Relaxed crystal structures

CaPb2SnSe4 (P4/mmm), relaxed in r2SCAN+rVV10:
{"group": "P4/mmm", "cell": {"a": 6.063, "c": 6.06}, "sites": [["Ca", "1a", 0, 0, 0], ["Pb", "2e", 0, 0.5, 0.5], ["Sn", "1c", 0.5, 0.5, 0], ["Se", "1b", 0, 0, 0.5], ["Se", "1d", 0.5, 0.5, 0.5], ["Se", "2f", 0, 0.5, 0]]}

CaSnGe2Se4 (P-4m2), relaxed in r2SCAN+rVV10:
{"group": "P-4m2", "cell": {"a": 5.81, "c": 5.884}, "sites": [["Ca", "1a", 0, 0, 0], ["Sn", "1b", 0.5, 0.5, 0], ["Ge", "2g", 0, 0.5, 0.5318], ["Se", "2g", 0, 0.5, 0.9663], ["Se", "1c", 0.5, 0.5, 0.5], ["Se", "1d", 0, 0, 0.5]]}

Hg2PtSnSe4 (I-4), relaxed in r2SCAN+rVV10:
{"group": "I-4", "cell": {"a": 6.042, "c": 12.21}, "sites": [["Hg", "2a", 0, 0, 0], ["Sn", "2b", 0, 0, 0.5], ["Hg", "2c", 0, 0.5, 0.25], ["Pt", "2d", 0, 0.5, 0.75], ["Se", "8g", 0.2719, 0.2366, 0.132]]}

Cu2HgSnSe4 (P-42m), relaxed in r2SCAN+rVV10:
{"group": "P-42m", "cell": {"a": 5.827, "c": 5.732}, "sites": [["Hg", "1a", 0, 0, 0], ["Sn", "1d", 0.5, 0.5, 0], ["Cu", "2f", 0.5, 0, 0.5], ["Se", "4n", 0.2539, 0.2539, 0.2833]]}

Cu2HgSnSe4 (P-421m), relaxed in r2SCAN+rVV10:
{"group": "P-42_1m", "cell": {"a": 5.758, "c": 11.772}, "sites": [["Cu", "2a", 0, 0, 0], ["Hg", "2b", 0, 0, 0.5], ["Cu", "2c", 0, 0.5, 0.2267], ["Sn", "2c", 0, 0.5, 0.7716], ["Se", "4e", 0.2373, 0.7373, 0.1083], ["Se", "4e", 0.2668, 0.7668, 0.6458]]}

HgAu2SnSe4 (I-4), relaxed in r2SCAN+rVV10:
{"group": "I-4", "cell": {"a": 6.03, "c": 12.05}, "sites": [["Au", "2a", 0, 0, 0], ["Sn", "2b", 0, 0, 0.5], ["Au", "2c", 0, 0.5, 0.25], ["Hg", "2d", 0, 0.5, 0.75], ["Se", "8g", 0.244, 0.2574, 0.1224]]}

Cu2HgSnSe4 (P-4m2), relaxed in r2SCAN+rVV10:
{"group": "P-4m2", "cell": {"a": 4.174, "c": 11.298}, "sites": [["Sn", "1a", 0, 0, 0], ["Hg", "1d", 0, 0, 0.5], ["Cu", "2f", 0.5, 0.5, 0.2558], ["Se", "2g", 0, 0.5, 0.1448], ["Se", "2g", 0, 0.5, 0.6458]]}

Li2MgSnSe4 (I-4m2), relaxed in r2SCAN+rVV10:
{"group": "I-4m2", "cell": {"a": 5.514, "c": 10.986}, "sites": [["Li", "2a", 0, 0, 0], ["Sn", "2b", 0, 0, 0.5], ["Li", "2c", 0, 0.5, 0.25], ["Mg", "2d", 0, 0.5, 0.75], ["Se", "4e", 0, 0, 0.2632], ["Se", "4f", 0, 0.5, 0.991]]}

MgSnGe2Se4 (P-4m2), relaxed in r2SCAN+rVV10:
{"group": "P-4m2", "cell": {"a": 5.693, "c": 5.732}, "sites": [["Mg", "1a", 0, 0, 0], ["Sn", "1b", 0.5, 0.5, 0], ["Ge", "2g", 0, 0.5, 0.5259], ["Se", "2g", 0, 0.5, 0.9784], ["Se", "1c", 0.5, 0.5, 0.5], ["Se", "1d", 0, 0, 0.5]]}
